Relaxed structures from a DFT study of randomly placed interstitial N atoms in CoSi (P213); 6.2 per 100 lattice sites

They can include metastable forms, forms that only their symmetry keeps from distorting, and reference structures, such as a clean host or a free molecule. Many lattices were held, and may come from another functional. Learned potentials proposed many of the starting structures, and made any amorphous part.

A periodic cell (96 Co, 12 N and 96 Si atoms), relaxed in PBEsol with the lattice free:
204
Lattice="-0.0353 -8.8666 -8.8898 0.0028 -9.0144 9.0376 -13.4224 -0.0243 -0.0287" pbc="T T T"
Co -8.365 -8.272 -8.228
Co -12.807 -8.238 -8.237
Co -3.706 -8.252 -7.972
Si -10.539 -8.23 -7.363
Co -9.66 -10.473 -7.31
Co -5.174 -10.435 -7.281
Si -6.05 -8.206 -7.327
Si -1.511 -8.175 -7.289
Co -0.673 -10.444 -7.237
Si -12.799 -11.802 -5.954
Co -11.895 -9.536 -6.03
Co -7.41 -9.52 -6.028
Si -12.759 -7.364 -5.986
Si -8.307 -7.379 -5.969
Si -3.821 -11.799 -5.916
Co -2.894 -9.536 -5.931
Si -3.756 -7.325 -5.903
Si -9.708 -9.564 -5.182
Si -9.844 -5.288 -5.155
Si -0.713 -5.143 -5.151
Co -10.665 -11.726 -5.135
Co -6.089 -11.725 -5.078
Si -5.206 -9.568 -5.12
Si -0.72 -9.579 -5.091
Co -10.601 -7.371 -5.108
Co -6.103 -7.292 -5.111
Co -1.575 -7.282 -5.064
Si -5.181 -5.167 -5.122
Co -1.618 -11.747 -5.045
Co -8.543 -12.432 -3.933
Co -12.828 -12.681 -3.784
Co -3.857 -12.68 -3.774
Si -7.467 -10.358 -3.817
Si -2.988 -10.429 -3.763
Co -12.791 -8.239 -3.818
Co -8.285 -8.246 -3.759
Co -3.853 -8.192 -3.81
Si -11.943 -5.991 -3.764
Co -12.809 -3.864 -3.808
Co -3.793 -3.778 -3.784
Si -11.928 -10.402 -3.744
Si -7.474 -6.038 -3.727
Si -2.923 -5.938 -3.733
Co -8.153 -3.839 -3.538
Si -10.724 -12.967 -3.087
Co -9.655 -10.274 -3
Si -1.502 -8.152 -2.955
Si -6.036 -8.088 -3.025
Si -5.963 -3.68 -2.984
N -6.5 -14.198 -2.857
Si -1.594 -12.627 -2.872
Si -6.214 -12.489 -2.946
Co -0.643 -10.501 -2.865
Si -10.555 -8.181 -2.927
Co -9.662 -6.021 -2.923
Co -5.132 -6.024 -2.851
Co -0.67 -5.991 -2.856
Si -10.506 -3.805 -2.876
Si -1.54 -3.731 -2.903
Co -0.681 -14.851 -2.778
Co -5.165 -10.495 -2.83
N -9.647 -11.94 -2.239
Co -2.709 -9.54 -1.755
N -5.88 -9.022 -1.588
Si -12.755 -7.381 -1.579
Si -3.666 -7.342 -1.597
Co -11.875 -5.123 -1.593
Co -2.893 -14.042 -1.454
Si -3.836 -11.97 -1.524
Si -12.785 -11.869 -1.505
Co -7.617 -9.74 -1.54
Co -11.876 -9.574 -1.549
Si -8.374 -7.458 -1.481
Co -7.594 -5.306 -1.542
Co -2.835 -5.084 -1.546
N -5.923 -4.578 -1.512
Si -12.755 -2.987 -1.49
Co -11.94 -14.019 -1.42
Si -8.258 -2.939 -1.445
Si -3.711 -2.881 -1.431
Si -12.815 -16.141 -1.257
Si -8.187 -11.988 -1.329
Co -7.478 -14.184 -1.204
Si -9.742 -9.653 -0.655
Si -0.737 -9.637 -0.69
Co -10.591 -7.358 -0.664
Co -1.598 -7.268 -0.67
Si -9.721 -5.188 -0.681
Si -0.701 -5.126 -0.685
Si -9.59 -0.788 -0.679
Si -5.166 -14.235 -0.594
Si -0.753 -14.03 -0.559
Co -6.045 -12 -0.592
Co -1.635 -11.857 -0.622
Co -10.534 -2.942 -0.615
Co -1.555 -2.857 -0.584
Si -5.283 -0.85 -0.649
Si -0.621 -0.731 -0.62
Co -6.148 -16.324 -0.467
Co -1.546 -16.285 -0.493
Si -9.751 -14.211 -0.533
Co -10.688 -11.824 -0.517
Co -6.123 -7.343 -0.494
Si -4.862 -5.445 -0.479
Co -6.098 -2.886 -0.509
Co -10.605 -16.371 -0.447
Si -5.253 -9.938 -0.304
N -3.603 -9.559 -0.169
Co -12.935 -8.174 0.534
Si -11.94 -5.939 0.614
Co -8.318 -12.854 0.735
Co -3.835 -12.843 0.74
Si -12.119 -10.455 0.658
Si -7.488 -10.509 0.698
Co -8.353 -8.334 0.714
Co -3.789 -7.953 0.742
Co -12.804 -3.821 0.668
Co -8.341 -3.837 0.666
Co -3.778 -3.821 0.739
Si -7.443 -1.543 0.727
Si -11.934 -14.95 0.837
Co -12.812 -12.727 0.767
Si -7.481 -6.032 0.758
Si -2.813 -5.923 0.809
Si -11.904 -1.593 0.75
Si -7.49 -15.064 0.893
Si -2.939 -15.001 0.866
Si -2.974 -10.734 0.937
Si -2.907 -1.618 0.887
Co -0.803 -10.594 1.537
Si -1.588 -8.21 1.53
Si -10.671 -8.09 1.475
Co -9.663 -6.002 1.533
Si -10.536 -3.753 1.518
Si -6.019 -12.929 1.587
Si -10.554 -12.779 1.581
Si -1.559 -12.802 1.616
Co -9.515 -10.74 1.63
Si -6.007 -8.304 1.624
Co -0.668 -5.977 1.584
Si -5.981 -3.78 1.57
Si -1.515 -3.735 1.588
Co -9.697 -15.088 1.707
Co -5.121 -15.085 1.728
Co -0.671 -15.004 1.707
Co -5.151 -6.054 1.67
Co -5.348 -10.747 1.767
N -11.077 -9.736 1.879
Si -12.658 -7.32 2.685
Si -7.948 -11.875 2.756
Co -11.938 -5.096 2.831
Co -7.347 -5.029 2.85
Co -2.956 -9.652 2.903
Si -8.559 -7.685 2.866
Co -2.857 -5.064 2.934
Si -8.229 -2.881 2.855
Co -7.361 -14.17 3.041
Co -11.903 -14.111 2.976
Co -2.903 -14.105 3.022
Si -3.85 -12.03 2.983
Si -12.763 -11.92 3.039
Co -7.349 -9.689 3.015
Si -3.69 -7.377 2.976
Si -9.737 -5.027 3.595
Si -0.819 -9.925 3.678
Co -11.562 -9.489 3.687
Co -10.603 -7.135 3.68
N -8.872 -12.883 3.809
Si -5.16 -9.741 3.844
N -13.354 -8.489 3.782
Co -1.573 -7.259 3.834
Si -5.125 -5.179 3.78
Si -0.698 -5.125 3.78
Co -1.608 -11.976 3.895
Co -6.03 -11.938 3.941
Si -9.399 -9.975 3.904
Co -5.811 -7.541 3.881
N -7.469 -6.759 3.867
Co -10.622 -11.913 3.951
Si -3.121 -10.661 4.985
Co -3.71 -8.333 5.108
Si -12.002 -6.051 5.143
Si -2.843 -5.929 5.144
Co -8.14 -8.353 5.225
Si -7.901 -5.744 5.213
Si -7.355 -10.58 5.338
Si -11.893 -10.723 5.459
Si -10.374 -8.431 5.524
Co -12.78 -8.282 5.5
Co -4.915 -6.285 5.98
N -2.329 -9.608 6.098
Si -5.923 -8.358 6.068
Co -9.583 -10.674 6.172
Co -5.124 -10.631 6.162
Co -0.604 -10.637 6.182
Si -1.445 -8.115 6.153
Co -9.757 -6.217 6.173
N -11.438 -8.221 6.885
Si -3.488 -7.314 7.261
Co -7.357 -9.678 7.454
Si -8.282 -7.532 7.488
Co -11.752 -9.893 7.618
Co -2.885 -9.663 7.9
N -4.372 -8.386 8.269

A periodic cell (96 Co, 12 N and 96 Si atoms), relaxed in PBEsol with the lattice free:
204
Lattice="4.4413 -8.8995 4.4523 13.3773 4.5131 0.0729 0.0585 4.5569 13.5125" pbc="T T T"
Co 5.114 0.679 0.72
Si 10.477 2.999 0.696
Co 12.724 3.002 1.548
Co 3.816 -1.482 1.644
Si 2.969 0.756 1.616
Si 7.376 0.756 1.567
Co 8.361 2.875 1.637
Co 14.948 -0.519 2.848
Co 1.622 -0.618 2.877
Co 10.432 -0.633 2.906
Si 9.538 1.494 2.915
Si 14.065 1.653 2.855
Co 10.517 3.883 2.869
Si 5.158 -2.82 3.039
Co 6.044 -0.562 2.953
Si 5.144 1.586 3.019
Si 9.569 -2.864 3.052
Co 11.719 1.436 3.534
Si 12.861 4.18 3.572
Si 12.655 -0.713 3.654
Si 8.179 -5.083 3.821
Si 3.712 -5.019 3.798
Co 2.871 -2.773 3.819
Co 11.77 -2.839 3.839
Co 16.044 -2.586 3.793
Si 3.775 -0.629 3.817
Si 8.196 -0.641 3.823
Si 8.219 3.79 3.834
Co 7.32 -2.824 3.893
Co 2.891 1.632 3.895
Co 7.321 1.627 3.852
N 11.661 3.11 4.235
Si 10.195 -6.1 4.917
Co 13.869 0.741 4.859
Co 14.021 -3.771 5.13
Si 1.516 -1.418 5.108
Co 0.683 0.78 5.147
Co 9.619 0.753 5.132
Si 5.984 -5.929 5.223
Co 9.526 -3.786 5.213
Co 5.127 -3.745 5.157
Si 5.992 -1.468 5.215
Si 10.418 -1.501 5.158
Si 14.841 -1.387 5.181
Co 5.111 0.686 5.178
Si 5.951 2.923 5.259
Si 10.268 3.005 5.267
Co 5.168 -8.161 5.405
Si 11.883 0.648 5.744
Co 12.669 3.072 5.836
N 11.07 -5.057 5.957
Si 11.956 -3.587 6.04
Si 16.228 -3.557 6.02
Co 12.752 -1.557 5.978
Si 7.392 0.731 6.01
Si 2.95 0.75 6.044
Co 8.22 -5.987 6.114
Co 3.738 -5.909 6.057
Si 7.368 -3.71 6.055
Si 3.075 -3.634 6.122
Co 8.251 -1.552 6.056
Co 3.832 -1.502 6.084
Co 3.801 2.9 6.136
Co 8.188 2.898 6.061
Si 11.869 5.286 6.099
N 14.73 0.79 6.463
Co 10.333 -0.815 7.335
Si 10.129 1.628 7.275
Co 6.046 -5.008 7.407
Co 6.064 -0.592 7.372
Co 1.673 -0.535 7.406
Co 6.002 3.817 7.382
Co 10.541 3.874 7.376
Si 5.222 -7.164 7.456
Si 9.532 -2.906 7.508
Si 14.046 -2.909 7.458
Si 5.198 -2.834 7.451
Co 14.897 -0.81 7.506
N 11.732 0.528 7.528
Si 0.756 1.557 7.451
Si 5.154 1.564 7.451
N 13.325 2.892 7.512
Co 10.334 -5.048 7.623
Si 14.385 1.603 7.915
Si 8.106 3.759 8.149
Si 8.152 -5.114 8.345
Si 3.762 -5.043 8.277
Co 11.781 -2.865 8.288
Si 8.174 -0.732 8.277
Si 12.748 -0.738 8.326
Si 3.842 -0.563 8.274
N 9.054 0.808 8.337
Co 7.255 1.645 8.335
Si 3.828 3.781 8.313
Co 7.312 -2.85 8.355
Co 16.293 -2.685 8.353
Co 2.927 1.633 8.351
Co 11.801 6.089 8.41
Co 3.093 -2.689 8.463
Si 12.595 4.027 8.634
Co 11.99 1.866 8.798
N 9.514 3.626 9.128
Co 5.169 -3.762 9.633
Co 5.17 0.743 9.649
Si 6.004 -5.914 9.716
Co 9.543 -3.765 9.668
Co 13.956 -3.738 9.66
Si 10.448 -1.521 9.719
Si 6.029 -1.435 9.655
Si 6.06 2.98 9.735
Si 14.882 -1.529 9.76
Si 1.702 2.971 9.774
Co 14.11 5.306 9.791
Co 14.135 0.684 9.866
Si 15.03 3.153 9.875
Co 9.616 5.34 9.865
Co 9.708 0.689 10.086
Si 10.613 2.807 10.175
Si 7.4 -3.72 10.52
Si 11.792 -3.727 10.483
Co 12.666 -1.553 10.538
Co 8.289 -1.529 10.529
Si 3.015 0.815 10.528
Si 7.413 0.798 10.546
Si 16.393 0.96 10.532
Co 3.929 -1.4 10.56
Co 3.935 2.939 10.619
Si 7.459 5.166 10.631
Co 17.182 -1.458 10.697
Co 8.282 2.955 10.706
Si 11.87 5.338 10.702
Co 12.742 7.512 10.66
Si 11.989 0.713 10.757
Co 12.853 3.072 10.769
Co 6.09 -0.523 11.797
Co 6.121 -5.084 11.903
Si 5.294 -2.879 11.887
Si 9.626 -2.933 11.919
Co 14.701 -0.777 11.927
Co 10.585 -0.681 11.923
Co 1.811 3.783 11.894
Si 13.994 -2.916 11.958
N 16.352 0.027 11.989
Si 5.247 1.672 11.985
Co 6.119 3.881 11.973
Co 14.972 3.97 12.01
Si 14.173 6.145 12.006
Si 14.11 1.575 12.089
Si 9.637 1.664 12.15
Co 10.562 3.961 12.07
Si 9.671 6.15 12.059
Co 3.104 -2.594 12.58
Si 8.132 -0.626 12.619
Si 3.741 -0.457 12.625
Co 11.803 -2.964 12.819
Co 7.411 -2.865 12.774
Si 12.619 -0.788 12.85
Co 3.006 1.687 12.84
Si 12.851 8.184 12.843
Co 7.39 1.653 12.903
Co 11.827 1.702 12.916
Si 3.879 3.846 12.863
Si 8.264 3.864 12.885
Si 12.767 3.869 12.903
Co 7.384 6.118 12.874
Co 11.849 6.172 12.897
Si 17.467 -0.793 12.995
N 9.523 -0.679 13.627
N 5.133 -0.625 13.62
N 15.301 1.554 14.042
Co 9.618 -3.806 14.152
Co 5.273 -3.742 14.189
Co 13.771 0.54 14.2
Si 1.626 3.09 14.178
Co 9.598 5.234 14.17
Co 14.085 5.332 14.167
Si 6.278 -1.661 14.33
Si 14.914 -1.427 14.259
Si 6.084 3.119 14.287
Si 10.495 3.09 14.274
Si 15.101 3.284 14.273
Si 10.606 -1.754 14.402
Co 5.145 1.045 14.353
Co 9.538 0.989 14.375
Si 7.536 -3.74 15.045
Si 11.895 5.234 14.963
Si 7.356 0.909 15.139
Si 11.764 0.851 15.107
Si 2.956 0.959 15.079
Co 12.759 2.981 15.078
Co 12.683 -1.52 15.162
Co 8.315 -1.399 15.169
Co 3.981 -1.256 15.161
Si 16.497 0.933 15.163
Co 8.293 3.053 15.173
Si 5.442 -2.772 16.318
Si 9.625 -2.911 16.415
Co 10.5 -0.539 16.412
Co 15.002 -0.489 16.416
Co 6.113 -0.526 16.498
Si 14.036 1.64 16.458
N 4.262 -3.538 17.317
Si 12.733 -0.575 17.26
Co 7.438 -2.776 17.374

A periodic cell (96 Co, 12 N and 96 Si atoms), relaxed in PBEsol with the lattice free:
204
Lattice="-0.052 -8.9612 -8.941 0.043 -8.9354 8.9155 -13.476 -4.4809 -0.0774" pbc="T T T"
Co -12.802 -12.697 -8.287
Si -3.015 -10.497 -8.212
Si -10.551 -12.699 -7.448
Co -5.157 -10.255 -7.417
Co -0.702 -10.461 -7.267
Si -1.39 -8.057 -7.19
N -3.066 -8.397 -6.872
N -5.199 -11.977 -6.827
Co -7.478 -14.144 -6.163
Co -11.904 -14.029 -6.077
Si -8.281 -11.906 -6.055
Si -12.647 -11.754 -6.077
Co -7.359 -9.628 -6.081
Co -2.929 -10.048 -5.952
Si -3.757 -12.082 -5.877
Si -3.793 -7.215 -5.811
Si -9.64 -9.677 -5.267
Si -0.55 -9.283 -5.273
Co -10.701 -16.282 -5.228
Si -5.24 -14.167 -5.165
Si -9.73 -14.142 -5.243
Co -1.576 -12.067 -5.18
Co -10.537 -11.823 -5.177
Co -6.151 -11.881 -5.084
Si -5.179 -9.678 -5.132
Co -6.034 -7.386 -5.143
Co -1.421 -7.174 -4.994
N -1.599 -10.384 -4.465
Co -8.311 -12.863 -3.955
Co -12.853 -17.271 -3.883
Si -11.954 -14.953 -3.854
Si -7.507 -14.973 -3.879
Si -12.086 -10.415 -3.912
Co -8.326 -8.325 -3.912
Co -12.915 -8.142 -3.865
Si -2.929 -14.957 -3.757
Co -3.807 -12.799 -3.752
Co -12.707 -12.669 -3.828
Si -7.373 -10.482 -3.843
Co -3.846 -8.286 -3.791
Si -2.943 -5.947 -3.771
Si -3.136 -10.519 -3.641
Si -10.606 -8.061 -3.064
Si -10.587 -17.216 -3.049
Co -9.673 -15.057 -3.03
Co -5.142 -15.016 -2.974
Si -10.467 -12.79 -3.019
Si -6.022 -12.769 -2.979
Co -9.369 -10.796 -2.977
Si -6.046 -8.275 -3.015
Si -1.617 -8.173 -2.955
Co -5.16 -6.041 -2.963
Si -1.582 -3.765 -2.968
Co -0.64 -15.04 -2.854
Si -1.515 -12.767 -2.896
Co -5.217 -10.564 -2.856
Co -0.696 -5.95 -2.863
Co -0.586 -10.553 -2.802
N -10.884 -9.765 -2.793
N -7.625 -17.284 -2.61
Co -11.871 -18.579 -1.664
Si -12.748 -16.444 -1.667
Co -7.342 -14.161 -1.691
Co -11.875 -14.126 -1.701
Si -13.043 -12.037 -1.748
Co -7.422 -9.591 -1.681
Si -8.373 -7.493 -1.663
Si -3.757 -16.312 -1.614
Co -2.835 -14.104 -1.61
Si -8.165 -12.029 -1.619
Si -3.748 -11.892 -1.56
Co -2.932 -9.613 -1.553
Si -12.697 -7.403 -1.6
Si -3.781 -7.388 -1.624
Co -7.457 -5.209 -1.617
Co -2.909 -5.134 -1.599
Si -3.713 -3.065 -1.568
Si -8.284 -16.231 -1.415
Co -12.136 -9.449 -1.427
N -0.112 -1.461 -1.393
Si -9.625 -14.216 -0.86
Si -9.806 -9.794 -0.901
Co -6.027 -7.361 -0.948
Si -9.679 -18.661 -0.784
Co -10.5 -16.396 -0.791
Si -5.173 -14.127 -0.82
Si -5.193 -5.183 -0.798
Co -6.152 -2.961 -0.804
Si -0.66 -14.106 -0.7
Co -10.281 -12.071 -0.715
Co -6.092 -11.878 -0.704
Co -1.559 -11.855 -0.663
Si -5.253 -9.63 -0.712
Si -0.729 -9.637 -0.74
Co -10.616 -7.34 -0.731
Co -1.637 -7.331 -0.73
Si -9.712 -5.182 -0.749
Si -0.804 -5.114 -0.664
Co -1.639 -2.844 -0.656
Si -5.539 -18.409 -0.561
Co -5.99 -16.194 -0.639
Co -1.575 -16.249 -0.631
N -11.961 -11.333 -0.625
Si -12.135 -15.056 0.348
Co -3.855 -12.904 0.444
Co -3.952 -17.165 0.458
Co -12.968 -12.736 0.508
Si -7.671 -10.577 0.511
Co -8.66 -8.519 0.514
Co -3.71 -8.195 0.52
Si -11.869 -19.388 0.617
Co -8.254 -17.315 0.572
Co -12.746 -17.223 0.564
Co -8.276 -12.895 0.574
Co -12.886 -8.197 0.636
N -7.089 -7.587 0.625
Si -7.642 -5.96 0.6
Co -3.785 -3.853 0.599
Co -8.332 -3.782 0.616
Si -7.431 -19.486 0.67
Si -7.341 -14.968 0.672
Si -2.931 -14.926 0.667
Si -2.769 -10.272 0.657
Si -2.854 -5.975 0.688
Si -11.934 -5.948 0.69
Si -12.002 -10.313 0.773
Si -6.157 -4.088 1.232
Si -10.461 -17.22 1.428
N -11.065 -14.282 1.439
Si -6.066 -12.784 1.449
N -3.973 -11.293 1.373
Si -5.646 -8.011 1.414
Co -9.616 -19.474 1.511
Si -6.021 -17.074 1.548
Co -9.424 -15.182 1.546
Si -10.399 -12.697 1.469
Si -1.48 -12.706 1.49
Co -9.807 -10.57 1.478
Co -5.667 -10.5 1.491
Si -10.657 -8.201 1.485
Si -1.538 -8.172 1.544
Co -9.727 -6.019 1.513
Si -1.545 -3.749 1.528
Co -5.105 -14.963 1.589
Co -0.565 -14.895 1.58
Co -0.656 -10.499 1.561
Co -4.893 -5.96 1.611
Co -0.665 -6.041 1.615
Co -7.749 -9.769 2.707
Co -11.824 -18.48 2.83
Co -2.874 -14.014 2.845
Si -8.325 -11.985 2.841
N -6.09 -9 2.754
Si -8.41 -7.418 2.786
Si -8.184 -16.411 2.901
Si -12.758 -16.315 2.851
Co -7.364 -14.096 2.856
Si -12.779 -11.876 2.877
Co -11.936 -9.589 2.88
Si -12.79 -7.397 2.889
Co -2.793 -5.152 2.927
Co -12.002 -14.067 3.004
Si -3.758 -11.846 3.011
Co -2.811 -9.439 2.961
Si -3.662 -7.33 2.981
Co -10.538 -16.291 3.723
Si -9.641 -14.172 3.722
Si -5.184 -14.058 3.712
Si -0.657 -13.981 3.743
Co -10.6 -11.955 3.709
Co -6.076 -11.901 3.708
Si -9.829 -9.753 3.657
Co -1.593 -11.819 3.76
Si -4.951 -9.783 3.78
Si -0.719 -9.609 3.762
Co -6.127 -7.293 3.794
Si -0.638 -5.221 3.808
Co -1.524 -7.321 3.863
Co -8.554 -8.351 4.789
Co -8.324 -12.822 5.038
Si -7.558 -10.549 4.967
Si -7.409 -14.987 5.094
Si -11.922 -14.928 5.093
Co -12.805 -12.758 5.058
Co -3.818 -12.726 5.147
Si -11.918 -10.509 5.11
Si -2.936 -10.461 5.131
Co -3.778 -8.255 5.109
Co -5.374 -10.536 5.772
Si -6.071 -12.784 5.889
Si -10.507 -12.729 5.901
Co -9.666 -10.595 5.933
Co -0.793 -10.518 5.858
Co -9.598 -14.979 5.967
Si -5.883 -8.211 5.966
Si -1.488 -8.217 5.993
Co -11.777 -13.991 7.257
Si -8.32 -11.978 7.292
Co -7.458 -9.891 7.322
Co -2.82 -9.512 7.282
Si -12.71 -11.87 7.362
N -4.571 -10.541 7.428
Co -10.528 -11.839 8.227
Si -0.95 -9.405 8.609
